Relaxed crystal structures

La2Pt2O7 (Fd-3m), relaxed in HSE06:
{"group": "Fd-3m", "origin": 2, "cell": {"a": 10.488}, "sites": [["La", "16c", 0, 0, 0], ["Pt", "16d", 0.5, 0.5, 0.5], ["O", "8a", 0.125, 0.125, 0.125], ["O", "48f", 0.4197, 0.125, 0.125]]}

Y2Pt2O7 (Fd-3m), relaxed in HSE06:
{"group": "Fd-3m", "origin": 2, "cell": {"a": 10.142}, "sites": [["Y", "16c", 0, 0, 0], ["Pt", "16d", 0.5, 0.5, 0.5], ["O", "8a", 0.125, 0.125, 0.125], ["O", "48f", 0.4114, 0.125, 0.125]]}

Pt2In2O7 (Fd-3m), relaxed in HSE06:
{"group": "Fd-3m", "origin": 2, "cell": {"a": 9.95}, "sites": [["In", "16c", 0, 0, 0], ["Pt", "16d", 0.5, 0.5, 0.5], ["O", "8a", 0.125, 0.125, 0.125], ["O", "48f", 0.4086, 0.125, 0.125]]}

Rh2Th2O7 (Fd-3m), relaxed in HSE06:
{"group": "Fd-3m", "origin": 2, "cell": {"a": 10.406}, "sites": [["Th", "16c", 0, 0, 0], ["Rh", "16d", 0.5, 0.5, 0.5], ["O", "8a", 0.125, 0.125, 0.125], ["O", "48f", 0.4058, 0.125, 0.125]]}

Lu2Pt2O7 (Fd-3m), relaxed in HSE06:
{"group": "Fd-3m", "origin": 2, "cell": {"a": 10.064}, "sites": [["Lu", "16c", 0, 0, 0], ["Pt", "16d", 0.5, 0.5, 0.5], ["O", "8a", 0.125, 0.125, 0.125], ["O", "48f", 0.4095, 0.125, 0.125]]}

Tb2Pd2O7 (Fd-3m), relaxed in HSE06:
{"group": "Fd-3m", "origin": 2, "cell": {"a": 10.125}, "sites": [["Tb", "16c", 0, 0, 0], ["Pd", "16d", 0.5, 0.5, 0.5], ["O", "8a", 0.125, 0.125, 0.125], ["O", "48f", 0.4141, 0.125, 0.125]]}

Cd2Au2O7 (Fd-3m), relaxed in HSE06:
{"group": "Fd-3m", "origin": 2, "cell": {"a": 10.194}, "sites": [["Cd", "16c", 0, 0, 0], ["Au", "16d", 0.5, 0.5, 0.5], ["O", "8a", 0.125, 0.125, 0.125], ["O", "48f", 0.4196, 0.125, 0.125]]}

Sm2Pt2O7 (Fd-3m), relaxed in HSE06:
{"group": "Fd-3m", "origin": 2, "cell": {"a": 10.289}, "sites": [["Sm", "16c", 0, 0, 0], ["Pt", "16d", 0.5, 0.5, 0.5], ["O", "8a", 0.125, 0.125, 0.125], ["O", "48f", 0.415, 0.125, 0.125]]}

Y2Pt2O7 (Imma), relaxed in HSE06:
{"group": "Imma", "cell": {"a": 7.199, "b": 10.05, "c": 7.199}, "sites": [["Y", "4a", 0, 0, 0], ["Y", "4d", 0.25, 0.25, 0.75], ["Pt", "4c", 0.25, 0.25, 0.25], ["Pt", "4b", 0, 0, 0.5], ["O", "4e", 0, 0.25, 0.1295], ["O", "8h", 0, 0.3938, 0.7374], ["O", "16j", 0.2188, 0.3809, 0.4555]]}

Y2Pt2O7 (Pnma), relaxed in HSE06:
{"group": "Pnma", "cell": {"a": 10.097, "b": 7.193, "c": 7.19}, "sites": [["Y", "4c", 0.7621, 0.75, 0.7621], ["Y", "4b", 0, 0, 0.5], ["Pt", "4a", 0, 0, 0], ["Pt", "4c", 0.7503, 0.75, 0.2491], ["O", "4c", 0.9813, 0.75, 0.884], ["O", "4c", 0.1425, 0.75, 0.4878], ["O", "4c", 0.8551, 0.75, 0.4877], ["O", "8d", 0.1287, 0.9637, 0.2067], ["O", "8d", 0.8675, 0.9738, 0.2045]]}
